Relaxed structures: P-3m1 Sb2Te(0001) on P42/n Nb3Si(100)

10 cells of Sb2Te(0001) on 3 of Nb3Si(100), with [5-4-10] along [01-1]; the film is strained by +1.4% and −2.8% in the plane and +1.3% along its normal. The learned potential PET-MAD placed the film on the substrate, for up to three pairs of terminations. DFT then relaxed up to 6 Å on each side of the interface, with the rest of the substrate held and the rest of the film rigid, and the same atoms of each slab alone.

The interface (108 Nb, 60 Sb, 36 Si and 30 Te atoms), relaxed in r2SCAN+rVV10:
234
Lattice="5.1921 10.2065 0 -10.3842 10.2065 0 0 0 44.8" pbc="T T F"
Nb -3.786 5.128 6.718
Nb 1.406 5.128 6.718
Nb -3.786 15.334 6.718
Si -1.183 5.225 6.978
Si -6.375 15.432 6.978
Si -1.183 15.432 6.978
Nb -5.117 7.729 7.447
Nb 0.075 7.729 7.447
Nb -7.689 12.571 7.434
Nb -2.497 12.571 7.434
Nb 2.695 12.571 7.434
Nb -5.117 17.935 7.447
Si -6.549 9.987 7.806
Si -1.357 9.987 7.806
Si 3.835 9.987 7.806
Nb 0.134 3.151 8.029
Nb -5.058 13.357 8.029
Nb 0.135 13.357 8.029
Nb -2.527 7.219 8.201
Nb 2.665 7.219 8.201
Nb -2.527 17.426 8.201
Nb -9.116 10.125 8.545
Nb -3.924 10.125 8.545
Nb 1.268 10.125 8.545
Nb -2.454 4.259 9.225
Nb -7.647 14.465 9.225
Nb -2.454 14.465 9.225
Nb -5.089 5.968 9.303
Nb 0.104 5.968 9.303
Nb -5.089 16.174 9.303
Nb -1.151 1.455 9.918
Nb -6.343 11.662 9.918
Nb -1.151 11.662 9.918
Si -8.898 12.279 9.882
Si -3.706 12.279 9.882
Si 1.486 12.279 9.882
Nb -6.452 8.748 10.21
Nb -1.26 8.748 10.21
Nb 3.932 8.748 10.21
Si -3.855 8.114 10.27
Si 1.337 8.114 10.27
Si -3.855 18.321 10.27
Nb 0.164 4.066 10.995
Nb -5.028 14.273 10.995
Nb 0.164 14.273 10.995
Nb -2.465 6.013 11.127
Nb 2.727 6.013 11.127
Nb -2.465 16.219 11.127
Nb -9.197 10.338 11.568
Nb -4.005 10.338 11.568
Nb 1.187 10.338 11.568
Nb -2.521 2.922 12.054
Nb -7.713 13.129 12.054
Nb -2.521 13.129 12.054
Si -6.644 10.493 12.213
Si -1.452 10.493 12.213
Si 3.74 10.493 12.213
Nb -5.117 7.043 12.295
Nb 0.075 7.043 12.295
Nb -5.117 17.25 12.295
Nb -7.863 8.266 13.037
Nb -2.671 8.266 13.037
Nb 2.521 8.266 13.037
Si -1.144 4.817 13.119
Si -6.336 15.023 13.119
Si -1.144 15.023 13.119
Nb -0.075 2.181 13.278
Nb -5.267 12.387 13.278
Nb -0.075 12.387 13.278
Nb -3.773 4.937 13.728
Nb 1.42 4.937 13.728
Nb -3.773 15.144 13.728
Nb -5.365 9.342 14.228
Nb -0.172 9.342 14.228
Nb -5.365 19.549 14.228
Nb -7.961 11.196 14.353
Nb -2.768 11.196 14.353
Nb 2.424 11.196 14.353
Si -4.048 7.202 14.931
Si 1.144 7.202 14.931
Si -4.048 17.408 14.931
Nb -6.612 6.593 15.052
Nb -1.42 6.593 15.052
Nb -6.612 16.799 15.052
Nb -1.42 3.614 15.384
Nb -6.612 13.82 15.384
Nb -1.42 13.82 15.384
Si 1.144 3.005 15.504
Si -4.048 13.211 15.504
Si 1.144 13.211 15.504
Nb -7.961 9.228 16.095
Nb 2.434 9.234 16.096
Nb -2.755 9.25 16.106
Nb -0.181 0.849 16.219
Nb -0.165 11.049 16.173
Nb -5.358 11.076 16.258
Nb 1.437 5.247 16.695
Nb -3.79 5.264 16.684
Nb -3.767 15.475 16.72
Nb -5.252 8.041 17.151
Nb -0.063 8.054 17.183
Nb -5.257 18.248 17.16
Si -1.144 5.385 17.254
Si -6.308 15.601 17.296
Si -1.147 15.583 17.318
Nb -7.886 12.116 17.401
Nb 2.493 12.111 17.391
Nb -2.678 12.188 17.43
Nb 0.024 3.131 18.102
Nb -0.022 13.296 18.085
Si -6.657 9.902 18.247
Nb -5.104 13.38 18.166
Nb -2.5 7.289 18.323
Nb 2.671 7.278 18.309
Si 3.724 9.89 18.271
Si -1.426 10.023 18.268
Nb -2.522 17.47 18.363
Nb -9.222 10.028 18.907
Nb -4.015 10.068 18.877
Nb 1.165 10.102 18.877
Nb -2.484 4.29 19.2
Nb -7.637 14.478 19.235
Nb 0.149 5.974 19.362
Nb -4.986 6.097 19.409
Nb -2.408 14.459 19.365
Nb -5.056 16.333 19.44
Si 1.401 12.415 19.939
Si -8.962 12.309 19.963
Nb -1.252 1.494 20.127
Nb -6.33 11.723 20.08
Si -3.712 12.273 20.098
Si 1.35 8.015 20.416
Nb -6.261 8.567 20.405
Nb -1.181 8.633 20.408
Nb -1.16 11.683 20.397
Si -3.695 8.177 20.566
Nb 3.86 8.654 20.625
Si -3.714 18.355 20.593
Nb 0.085 4.057 21.18
Nb -2.442 6.007 21.199
Nb -5.062 14.249 21.168
Nb 0.123 14.283 21.206
Nb 2.733 6.074 21.367
Nb -2.334 16.345 21.354
Sb 1.803 10.397 21.754
Sb -9.9 10.365 21.973
Sb -7.594 13.406 22.029
Sb -2.417 3.328 22.166
Sb -2.541 13.752 22.345
Sb 0.013 6.676 22.362
Sb -4.961 16.757 22.424
Sb -4.956 6.719 22.479
Sb -5.877 10.374 22.53
Sb -1.708 9.953 22.817
Sb -0.24 12.457 23.372
Sb 3.363 8.427 23.61
Sb 0.544 3.167 23.992
Sb 2.708 5.44 24.249
Sb -2.213 17.02 24.23
Sb -8.024 9.689 24.281
Sb -5.265 14.068 24.327
Sb 0.422 8.681 24.545
Sb -3.954 9.71 24.485
Sb 3.466 11.561 24.545
Sb 0.999 11.023 26.647
Sb -3.234 12.03 26.608
Sb -4.185 16.106 26.598
Sb -1.117 3.893 26.7
Sb 1.945 6.967 26.747
Sb -2.122 7.987 26.689
Sb 5.087 10.076 26.703
Sb -7.322 13.07 26.695
Sb -0.093 15.138 26.704
Sb -6.331 9.034 26.777
Sb 0.643 2.197 28.247
Sb -0.395 6.28 28.247
Sb -4.549 7.3 28.247
Sb 2.72 9.342 28.247
Sb -1.434 10.362 28.247
Sb -5.587 11.383 28.247
Sb 1.682 13.424 28.247
Sb -2.472 14.445 28.247
Sb -6.626 15.465 28.247
Sb -3.51 18.527 28.247
Te 1.288 4.596 30.852
Te -2.865 5.617 30.852
Te 0.25 8.679 30.852
Te -3.904 9.699 30.852
Te -8.058 10.72 30.852
Te 3.365 11.741 30.852
Te -0.789 12.761 30.852
Te -4.942 13.782 30.852
Te -1.827 16.844 30.852
Te -5.981 17.865 30.852
Sb -1.121 3.907 32.559
Sb 1.994 6.969 32.559
Sb -2.159 7.989 32.559
Sb -6.313 9.01 32.559
Sb 0.956 11.051 32.559
Sb -3.198 12.072 32.559
Sb -7.351 13.092 32.559
Sb -0.082 15.134 32.559
Sb -4.236 16.154 32.559
Sb -5.274 20.237 32.559
Te 0.671 2.183 34.496
Te -0.368 6.265 34.496
Te -4.521 7.286 34.496
Te 2.748 9.327 34.496
Te -1.406 10.348 34.496
Te -5.56 11.369 34.496
Te 1.709 13.41 34.496
Te -2.444 14.431 34.496
Te -6.598 15.451 34.496
Te -3.483 18.513 34.496
Sb 1.4 4.55 36.476
Sb -2.754 5.571 36.476
Sb 0.361 8.633 36.476
Sb -3.792 9.653 36.476
Sb -7.946 10.674 36.476
Sb 3.477 11.695 36.476
Sb -0.677 12.715 36.476
Sb -4.831 13.736 36.476
Sb -1.716 16.798 36.476
Sb -5.869 17.818 36.476
Te -0.987 3.857 38.165
Te 2.128 6.919 38.165
Te -2.026 7.94 38.165
Te -6.179 8.96 38.165
Te 1.09 11.002 38.165
Te -3.064 12.022 38.165
Te -7.218 13.043 38.165
Te 0.051 15.084 38.165
Te -4.102 16.105 38.165
Te -5.141 20.188 38.165

The strained slab of P-3m1 Sb2Te(0001) alone (60 Sb and 30 Te atoms), relaxed in r2SCAN+rVV10:
90
Lattice="5.1921 10.2065 0 -10.3842 10.2065 0 0 0 28.8" pbc="T T F"
Sb -1.527 10.319 6.75
Sb -3.604 18.481 6.749
Sb 0.55 2.153 6.752
Sb -0.487 6.236 6.752
Sb -4.641 7.258 6.753
Sb 2.626 9.297 6.753
Sb -5.68 11.339 6.752
Sb 1.588 13.381 6.752
Sb -2.566 14.4 6.754
Sb -6.719 15.42 6.753
Sb 1.273 4.525 8.279
Sb -2.879 5.547 8.28
Sb 0.234 8.608 8.28
Sb -3.918 9.63 8.28
Sb -8.071 10.648 8.279
Sb 3.351 11.67 8.28
Sb -0.801 12.688 8.278
Sb -4.958 13.711 8.281
Sb -1.843 16.774 8.279
Sb -5.995 17.793 8.281
Sb -1.111 3.827 10.609
Sb 2.004 6.888 10.609
Sb -2.15 7.908 10.61
Sb -6.303 8.93 10.609
Sb 0.967 10.97 10.611
Sb -3.187 11.992 10.61
Sb -7.343 13.012 10.609
Sb -0.074 15.053 10.607
Sb -4.225 16.074 10.609
Sb -5.264 20.157 10.61
Sb 0.652 2.111 12.134
Sb -0.387 6.194 12.134
Sb -4.541 7.214 12.134
Sb 2.728 9.256 12.134
Sb -1.425 10.276 12.134
Sb -5.579 11.297 12.134
Sb 1.69 13.338 12.134
Sb -2.464 14.359 12.134
Sb -6.617 15.379 12.134
Sb -3.502 18.441 12.134
Te 1.297 4.51 14.739
Te -2.857 5.531 14.739
Te 0.258 8.593 14.739
Te -3.896 9.613 14.739
Te -8.049 10.634 14.739
Te 3.374 11.655 14.739
Te -0.78 12.675 14.739
Te -4.934 13.696 14.739
Te -1.819 16.758 14.739
Te -5.972 17.779 14.739
Sb -1.113 3.821 16.446
Sb 2.003 6.883 16.446
Sb -2.151 7.903 16.446
Sb -6.305 8.924 16.446
Sb 0.964 10.965 16.446
Sb -3.189 11.986 16.446
Sb -7.343 13.007 16.446
Sb -0.074 15.048 16.446
Sb -4.228 16.069 16.446
Sb -5.266 20.151 16.446
Te 0.679 2.097 18.383
Te -0.359 6.179 18.383
Te -4.513 7.2 18.383
Te 2.756 9.241 18.383
Te -1.398 10.262 18.383
Te -5.551 11.283 18.383
Te 1.718 13.324 18.383
Te -2.436 14.345 18.383
Te -6.59 15.365 18.383
Te -3.475 18.427 18.383
Sb 1.408 4.464 20.363
Sb -2.746 5.485 20.363
Sb 0.369 8.547 20.363
Sb -3.784 9.567 20.363
Sb -7.938 10.588 20.363
Sb 3.485 11.609 20.363
Sb -0.669 12.629 20.363
Sb -4.823 13.65 20.363
Sb -1.707 16.712 20.363
Sb -5.861 17.732 20.363
Te -0.979 3.771 22.051
Te 2.136 6.833 22.051
Te -2.017 7.854 22.051
Te -6.171 8.874 22.051
Te 1.098 10.916 22.051
Te -3.056 11.936 22.051
Te -7.209 12.957 22.051
Te 0.06 14.998 22.051
Te -4.094 16.019 22.051
Te -5.132 20.102 22.051

The interface (108 Nb, 60 Sb, 36 Si and 30 Te atoms), relaxed in r2SCAN+rVV10:
234
Lattice="5.1921 10.2065 0 -10.3842 10.2065 0 0 0 44.8" pbc="T T F"
Nb -5.397 9.158 6.805
Nb -0.205 9.158 6.805
Nb -5.397 19.365 6.805
Nb -7.88 11.232 6.903
Nb -2.688 11.232 6.903
Nb 2.504 11.233 6.903
Si -3.821 7.131 7.155
Si 1.371 7.131 7.155
Si -3.821 17.338 7.155
Nb -6.378 6.682 7.353
Nb -1.186 6.682 7.353
Nb -6.378 16.888 7.353
Si 1.055 3.022 7.679
Si -4.137 13.228 7.679
Si 1.055 13.228 7.679
Nb -1.524 3.577 7.836
Nb -6.716 13.784 7.836
Nb -1.524 13.784 7.836
Nb -7.935 9.243 8.373
Nb -2.743 9.243 8.373
Nb 2.449 9.243 8.373
Nb -0.134 0.808 8.496
Nb -5.326 11.015 8.496
Nb -0.134 11.015 8.496
Nb -3.771 5.234 8.901
Nb 1.421 5.234 8.901
Nb -3.771 15.441 8.901
Nb -5.237 7.991 9.451
Nb -0.045 7.991 9.451
Nb -5.237 18.197 9.451
Si -1.134 5.416 9.572
Si -6.326 15.622 9.572
Si -1.134 15.622 9.572
Nb -7.862 12.154 9.669
Nb -2.67 12.154 9.669
Nb 2.522 12.154 9.669
Nb 0.066 3.165 10.398
Nb -5.126 13.371 10.398
Nb 0.066 13.371 10.398
Si -6.618 9.918 10.51
Si -1.426 9.919 10.51
Si 3.766 9.919 10.51
Nb -2.528 7.284 10.634
Nb 2.664 7.284 10.634
Nb -2.528 17.491 10.634
Nb -9.185 10.045 11.111
Nb -3.993 10.045 11.111
Nb 1.199 10.045 11.111
Nb -2.43 4.248 11.567
Nb -7.622 14.455 11.567
Nb -2.43 14.455 11.567
Nb -5.02 6.093 11.714
Nb 0.172 6.093 11.714
Nb -5.02 16.299 11.714
Si -8.932 12.305 12.292
Si -3.74 12.305 12.292
Si 1.452 12.305 12.292
Nb -1.176 1.49 12.412
Nb -6.369 11.696 12.412
Nb -1.176 11.696 12.412
Nb -6.369 8.717 12.744
Nb -1.176 8.717 12.744
Nb 4.016 8.717 12.744
Si -3.74 8.108 12.865
Si 1.452 8.108 12.865
Si -3.74 18.314 12.865
Nb 0.172 4.114 13.443
Nb -5.02 14.32 13.443
Nb 0.172 14.32 13.443
Nb -2.424 5.968 13.568
Nb 2.768 5.968 13.568
Nb -2.424 16.174 13.568
Nb -9.208 10.372 14.068
Nb -4.016 10.372 14.068
Nb 1.176 10.372 14.068
Nb -2.521 2.922 14.518
Nb -7.713 13.129 14.518
Nb -2.521 13.129 14.518
Si -6.644 10.493 14.677
Si -1.452 10.493 14.677
Si 3.74 10.493 14.677
Nb -5.117 7.043 14.759
Nb 0.075 7.043 14.759
Nb -5.117 17.25 14.759
Nb -7.863 8.266 15.501
Nb -2.671 8.266 15.501
Nb 2.521 8.266 15.501
Si -1.144 4.817 15.583
Si -6.336 15.023 15.583
Si -1.144 15.023 15.583
Nb -0.075 2.181 15.741
Nb -5.267 12.387 15.741
Nb -0.075 12.387 15.741
Nb -3.773 4.929 16.194
Nb 1.425 4.937 16.185
Nb -3.771 15.148 16.215
Nb -5.378 9.352 16.695
Nb -0.169 9.364 16.698
Nb -5.372 19.57 16.702
Nb -7.97 11.206 16.813
Nb -2.783 11.187 16.816
Nb 2.409 11.168 16.826
Si 1.145 7.209 17.35
Si -4.074 7.201 17.354
Si -4.062 17.424 17.396
Nb -6.64 6.58 17.507
Nb -1.451 6.594 17.485
Nb -6.623 16.789 17.531
Nb -1.459 3.604 17.835
Nb -6.604 13.843 17.868
Nb -1.445 13.819 17.869
Si 1.14 3.035 17.959
Si -4.065 13.211 17.999
Si 1.102 13.21 17.971
Nb 2.474 9.149 18.637
Nb -7.965 9.234 18.555
Nb -2.782 9.175 18.561
Nb -0.172 0.876 18.671
Nb -0.182 11.027 18.7
Nb -5.369 11.057 18.713
Nb -3.735 5.308 19.148
Nb 1.489 5.328 19.145
Nb -3.736 15.49 19.177
Nb -0.023 8.047 19.534
Nb -5.234 8.051 19.575
Nb -5.237 18.297 19.643
Si -1.022 5.446 19.72
Nb 2.42 12.025 19.779
Nb -7.812 12.107 19.773
Nb -2.663 12.073 19.825
Si -1.037 15.649 19.79
Si -6.212 15.695 19.855
Nb -0.034 2.998 20.44
Si -1.51 9.719 20.725
Si -6.687 9.81 20.733
Nb -5.134 13.302 20.689
Nb 0.007 13.25 20.657
Si 3.753 10.025 20.807
Nb -2.599 17.563 20.794
Nb -2.556 7.231 20.894
Nb 2.753 7.382 21.052
Nb -4.012 10.131 21.375
Nb 1.107 10.104 21.442
Nb -9.156 10.331 21.418
Sb -2.57 4.141 21.483
Sb -7.861 14.388 21.522
Sb -2.586 14.469 21.62
Sb 0.096 7.153 22.186
Sb -5.122 7.459 22.381
Sb -5.023 18.151 22.499
Sb -1.444 11.487 22.64
Sb -6.313 11.528 22.7
Sb -0.148 2.33 23.181
Sb 0.486 13.947 23.592
Sb 2.598 9.128 23.72
Sb -4.977 14.323 23.667
Sb -7.36 16.092 23.733
Sb -2.953 16.517 23.699
Sb -2.7 6.056 23.757
Sb -0.223 9.166 24.189
Sb -4.454 9.647 24.15
Sb -8.706 10.609 24.261
Sb 2.499 11.987 24.446
Sb 0.183 4.927 24.468
Sb -2.857 8.093 26.63
Sb -6.986 9.116 26.637
Sb 4.45 10.163 26.64
Sb -3.899 12.197 26.624
Sb -8.065 13.231 26.611
Sb -1.805 3.995 26.675
Sb 1.261 7.071 26.687
Sb 0.271 11.185 26.691
Sb -0.78 15.25 26.651
Sb -4.939 16.29 26.667
Sb -0.058 2.313 28.197
Sb -1.097 6.396 28.197
Sb -5.25 7.417 28.197
Sb 2.019 9.458 28.197
Sb -2.135 10.479 28.197
Sb -6.289 11.499 28.197
Sb 0.98 13.541 28.197
Sb -3.174 14.561 28.197
Sb -7.327 15.582 28.197
Sb -4.212 18.644 28.197
Te 0.587 4.713 30.802
Te -3.567 5.733 30.802
Te 3.702 7.775 30.802
Te -0.452 8.795 30.802
Te -4.605 9.816 30.802
Te -8.759 10.836 30.802
Te 2.664 11.857 30.802
Te -1.49 12.878 30.802
Te -5.644 13.898 30.802
Te -2.528 16.96 30.802
Sb -1.822 4.023 32.509
Sb 1.293 7.085 32.509
Sb -2.861 8.106 32.509
Sb -7.014 9.126 32.509
Sb 4.408 10.147 32.509
Sb 0.255 11.168 32.509
Sb -3.899 12.188 32.509
Sb -8.053 13.209 32.509
Sb -0.784 15.25 32.509
Sb -4.938 16.271 32.509
Te -0.031 2.299 34.446
Te -1.069 6.382 34.446
Te -5.223 7.402 34.446
Te 2.046 9.444 34.446
Te -2.107 10.464 34.446
Te -6.261 11.485 34.446
Te 1.008 13.526 34.446
Te -3.146 14.547 34.446
Te -7.3 15.568 34.446
Te -4.184 18.63 34.446
Sb 0.698 4.666 36.426
Sb -3.456 5.687 36.426
Sb 3.813 7.728 36.426
Sb -0.34 8.749 36.426
Sb -4.494 9.77 36.426
Sb -8.648 10.79 36.426
Sb 2.775 11.811 36.426
Sb -1.379 12.832 36.426
Sb -5.532 13.852 36.426
Sb -2.417 16.914 36.426
Te -1.689 3.974 38.114
Te 1.427 7.036 38.114
Te -2.727 8.056 38.114
Te -6.881 9.077 38.114
Te 4.542 10.098 38.114
Te 0.388 11.118 38.114
Te -3.765 12.139 38.114
Te -7.919 13.159 38.114
Te -0.65 15.201 38.114
Te -4.804 16.221 38.114

The interface (108 Nb, 60 Sb, 36 Si and 30 Te atoms), relaxed in r2SCAN+rVV10:
234
Lattice="5.1921 10.2065 0 -10.3842 10.2065 0 0 0 46.08" pbc="T T F"
Nb -3.786 5.128 7.112
Nb 1.406 5.128 7.112
Nb -3.786 15.334 7.112
Si -1.183 5.225 7.372
Si -6.375 15.432 7.372
Si -1.183 15.432 7.372
Nb -5.117 7.729 7.841
Nb 0.075 7.729 7.841
Nb -7.689 12.571 7.828
Nb -2.497 12.571 7.828
Nb 2.695 12.571 7.828
Nb -5.117 17.935 7.841
Si -6.549 9.987 8.2
Si -1.357 9.987 8.2
Si 3.835 9.987 8.2
Nb 0.134 3.151 8.423
Nb -5.058 13.357 8.423
Nb 0.135 13.357 8.423
Nb -2.527 7.219 8.595
Nb 2.665 7.219 8.595
Nb -2.527 17.426 8.595
Nb -9.116 10.125 8.94
Nb -3.924 10.125 8.94
Nb 1.268 10.125 8.94
Nb -2.454 4.259 9.62
Nb -7.647 14.465 9.62
Nb -2.454 14.465 9.62
Nb -5.089 5.968 9.697
Nb 0.104 5.968 9.697
Nb -5.089 16.174 9.697
Nb -1.151 1.455 10.313
Nb -6.343 11.662 10.313
Nb -1.151 11.662 10.313
Si -8.898 12.279 10.276
Si -3.706 12.279 10.276
Si 1.486 12.279 10.276
Nb -6.452 8.748 10.604
Nb -1.26 8.748 10.604
Nb 3.932 8.748 10.604
Si -3.855 8.114 10.664
Si 1.337 8.114 10.664
Si -3.855 18.321 10.664
Nb 0.164 4.066 11.389
Nb -5.028 14.273 11.389
Nb 0.164 14.273 11.389
Nb -2.465 6.013 11.521
Nb 2.727 6.013 11.521
Nb -2.465 16.219 11.521
Nb -9.197 10.338 11.962
Nb -4.005 10.338 11.962
Nb 1.187 10.338 11.962
Nb -2.521 2.922 12.449
Nb -7.713 13.129 12.449
Nb -2.521 13.129 12.449
Si -6.644 10.493 12.607
Si -1.452 10.493 12.607
Si 3.74 10.493 12.607
Nb -5.117 7.043 12.69
Nb 0.075 7.043 12.69
Nb -5.117 17.25 12.69
Nb -7.863 8.266 13.431
Nb -2.671 8.266 13.431
Nb 2.521 8.266 13.431
Si -1.144 4.817 13.514
Si -6.336 15.023 13.514
Si -1.144 15.023 13.514
Nb -0.075 2.181 13.672
Nb -5.267 12.387 13.672
Nb -0.075 12.387 13.672
Nb -3.773 4.937 14.122
Nb 1.42 4.937 14.122
Nb -3.773 15.144 14.122
Nb -5.365 9.342 14.623
Nb -0.172 9.342 14.623
Nb -5.365 19.549 14.623
Nb -7.961 11.196 14.748
Nb -2.768 11.196 14.748
Nb 2.424 11.196 14.748
Si -4.048 7.202 15.325
Si 1.144 7.202 15.325
Si -4.048 17.408 15.325
Nb -6.612 6.593 15.446
Nb -1.42 6.593 15.446
Nb -6.612 16.799 15.446
Nb -1.42 3.614 15.778
Nb -6.612 13.82 15.778
Nb -1.42 13.82 15.778
Si 1.144 3.005 15.899
Si -4.048 13.211 15.899
Si 1.144 13.211 15.899
Nb -7.951 9.243 16.474
Nb -2.77 9.222 16.497
Nb 2.432 9.226 16.495
Nb -0.178 0.861 16.643
Nb -5.349 11.058 16.599
Nb -0.18 11.064 16.635
Nb -3.748 5.275 17.098
Nb 1.423 5.266 17.104
Nb -3.766 15.447 17.104
Nb -0.069 8.058 17.545
Nb -5.24 8.038 17.573
Nb -5.262 18.242 17.555
Si -1.124 5.432 17.698
Si -6.33 15.587 17.689
Si -1.128 15.595 17.692
Nb -2.7 12.125 17.784
Nb 2.523 12.118 17.771
Nb -7.863 12.163 17.794
Nb 0.074 3.186 18.529
Nb -5.137 13.337 18.532
Nb 0.062 13.358 18.495
Si -6.65 9.944 18.62
Si -1.49 9.913 18.665
Si 3.719 9.883 18.673
Nb -2.507 17.5 18.687
Nb -2.491 7.328 18.834
Nb 2.668 7.262 18.763
Nb -9.213 10.075 19.232
Nb 1.13 10.035 19.262
Nb -4.062 10.077 19.271
Nb -2.448 4.298 19.612
Nb -2.434 14.411 19.682
Nb -7.623 14.478 19.682
Nb 0.168 6.153 19.826
Nb -4.998 16.31 19.764
Nb -4.993 6.002 19.861
Si 1.486 12.282 20.319
Si -8.931 12.272 20.413
Nb -1.133 1.488 20.486
Nb -1.119 11.749 20.457
Si -3.707 12.249 20.472
Nb -6.363 11.657 20.571
Nb -6.495 8.66 20.838
Si -3.956 8.13 20.93
Nb 4.067 8.572 20.905
Nb -1.176 8.676 20.908
Si -3.772 18.387 20.888
Si 1.462 8.237 20.998
Nb -4.953 14.262 21.391
Nb -2.242 16.317 21.434
Nb 0.262 4.059 21.555
Nb 0.13 14.23 21.592
Nb -2.526 6.109 21.773
Nb 2.797 6.184 21.782
Te -2.295 3.358 22.351
Te -7.45 13.646 22.513
Te 0.074 6.601 22.775
Te -4.876 16.746 22.788
Te -6.862 10.217 23.072
Te 3.882 10.307 23.071
Te -2.873 8.703 23.209
Te -0.319 11.819 23.175
Te -4.103 12.95 23.864
Te -0.942 15.728 23.855
Sb 0.439 3.469 24.491
Sb 2.88 7.587 24.575
Sb -9.34 10.808 24.6
Sb -3.123 5.742 24.718
Sb -2.301 2.95 25.347
Sb 0.228 8.721 25.315
Sb -4.86 10.491 25.428
Sb -1.67 13.312 25.376
Sb -6.105 14.514 25.503
Sb -2.962 17.699 25.835
Te -1.325 6.982 27.12
Te -6.721 12.111 27.084
Te -5.691 8.021 27.244
Te -3.589 15.219 27.258
Te 2.614 5.994 27.375
Te 1.567 10.104 27.44
Te -2.559 11.036 27.395
Te -4.738 19.233 27.479
Te -0.521 2.891 27.632
Te 0.501 14.156 27.554
Sb -2.297 4.651 29.331
Sb 0.818 7.713 29.331
Sb -3.336 8.734 29.331
Sb -7.489 9.755 29.331
Sb 3.933 10.775 29.331
Sb -0.22 11.796 29.331
Sb -4.374 12.817 29.331
Sb -8.528 13.837 29.331
Sb -1.259 15.879 29.331
Sb -5.413 16.899 29.331
Te 0.112 5.34 31.038
Te -4.042 6.361 31.038
Te 3.227 8.402 31.038
Te -0.927 9.423 31.038
Te -5.08 10.444 31.038
Te -9.234 11.464 31.038
Te 2.189 12.485 31.038
Te -1.965 13.506 31.038
Te -6.119 14.526 31.038
Te -3.003 17.588 31.038
Sb -0.535 2.942 33.643
Sb 2.581 6.004 33.643
Sb -1.573 7.025 33.643
Sb -5.727 8.045 33.643
Sb 1.542 10.086 33.643
Sb -2.611 11.107 33.643
Sb -6.765 12.128 33.643
Sb 0.504 14.169 33.643
Sb -3.65 15.19 33.643
Sb -4.688 19.272 33.643
Sb -2.297 4.658 35.166
Sb 0.819 7.72 35.166
Sb -3.335 8.74 35.166
Sb -7.489 9.761 35.166
Sb 3.934 10.782 35.166
Sb -0.22 11.802 35.166
Sb -4.374 12.823 35.166
Sb -8.527 13.844 35.166
Sb -1.258 15.885 35.166
Sb -5.412 16.906 35.166
Sb 0.087 5.356 37.495
Sb -4.067 6.377 37.495
Sb 3.202 8.418 37.495
Sb -0.951 9.439 37.495
Sb -5.105 10.459 37.495
Sb -9.259 11.48 37.495
Sb 2.164 12.5 37.495
Sb -1.99 13.521 37.495
Sb -6.144 14.542 37.495
Sb -3.028 17.604 37.495
Sb -0.638 2.984 39.024
Sb 2.478 6.046 39.024
Sb -1.676 7.067 39.024
Sb -5.83 8.088 39.024
Sb 1.439 10.129 39.024
Sb -2.714 11.149 39.024
Sb -6.868 12.17 39.024
Sb 0.401 14.211 39.024
Sb -3.753 15.232 39.024
Sb -4.791 19.315 39.024

The strained slab of P-3m1 Sb2Te(0001) alone (60 Sb and 30 Te atoms), relaxed in r2SCAN+rVV10:
90
Lattice="5.1921 10.2065 0 -10.3842 10.2065 0 0 0 28.8" pbc="T T F"
Te -2.155 4.627 6.74
Te 0.96 7.688 6.741
Te -3.193 8.709 6.738
Te -7.346 9.728 6.739
Te 4.076 10.75 6.741
Te -0.078 11.771 6.739
Te -4.231 12.79 6.739
Te -8.384 13.811 6.741
Te -1.116 15.852 6.738
Te -5.269 16.872 6.741
Sb 0.262 5.321 8.417
Sb -3.892 6.342 8.417
Sb 3.378 8.382 8.418
Sb -0.776 9.404 8.417
Sb -4.929 10.424 8.418
Sb -9.082 11.444 8.417
Sb 2.339 12.466 8.417
Sb -1.814 13.486 8.418
Sb -5.967 14.505 8.418
Sb -2.852 17.568 8.418
Te -0.489 2.954 10.398
Te 2.626 6.015 10.398
Te -1.528 7.036 10.398
Te -5.682 8.057 10.399
Te 1.587 10.098 10.398
Te -2.566 11.119 10.399
Te -6.72 12.139 10.399
Te 0.549 14.181 10.398
Te -3.605 15.202 10.399
Te -4.643 19.284 10.398
Sb -2.275 4.675 12.356
Sb 0.84 7.737 12.356
Sb -3.314 8.758 12.356
Sb -7.467 9.778 12.356
Sb 3.955 10.799 12.356
Sb -0.198 11.82 12.356
Sb -4.352 12.84 12.356
Sb -8.506 13.861 12.356
Sb -1.237 15.902 12.356
Sb -5.391 16.923 12.356
Te 0.134 5.364 14.062
Te -4.02 6.385 14.062
Te 3.249 8.426 14.062
Te -0.905 9.447 14.062
Te -5.058 10.467 14.062
Te -9.212 11.488 14.062
Te 2.211 12.509 14.062
Te -1.943 13.529 14.062
Te -6.097 14.55 14.062
Te -2.981 17.612 14.062
Sb -0.512 2.966 16.668
Sb 2.603 6.028 16.668
Sb -1.551 7.048 16.668
Sb -5.705 8.069 16.668
Sb 1.564 10.11 16.668
Sb -2.589 11.131 16.668
Sb -6.743 12.151 16.668
Sb 0.526 14.193 16.668
Sb -3.628 15.213 16.668
Sb -4.666 19.296 16.668
Sb -2.275 4.681 18.191
Sb 0.841 7.744 18.191
Sb -3.313 8.764 18.191
Sb -7.467 9.785 18.191
Sb 3.956 10.805 18.191
Sb -0.198 11.826 18.191
Sb -4.352 12.847 18.191
Sb -8.505 13.867 18.191
Sb -1.236 15.909 18.191
Sb -5.39 16.929 18.191
Sb 0.109 5.38 20.52
Sb -4.045 6.4 20.52
Sb 3.224 8.441 20.52
Sb -0.929 9.462 20.52
Sb -5.083 10.483 20.52
Sb -9.237 11.504 20.52
Sb 2.186 12.524 20.52
Sb -1.968 13.545 20.52
Sb -6.122 14.565 20.52
Sb -3.006 17.627 20.52
Sb -0.616 3.008 22.049
Sb 2.5 6.07 22.049
Sb -1.654 7.091 22.049
Sb -5.808 8.111 22.049
Sb 1.461 10.153 22.049
Sb -2.692 11.173 22.049
Sb -6.846 12.194 22.049
Sb 0.423 14.235 22.049
Sb -3.731 15.256 22.049
Sb -4.769 19.338 22.049
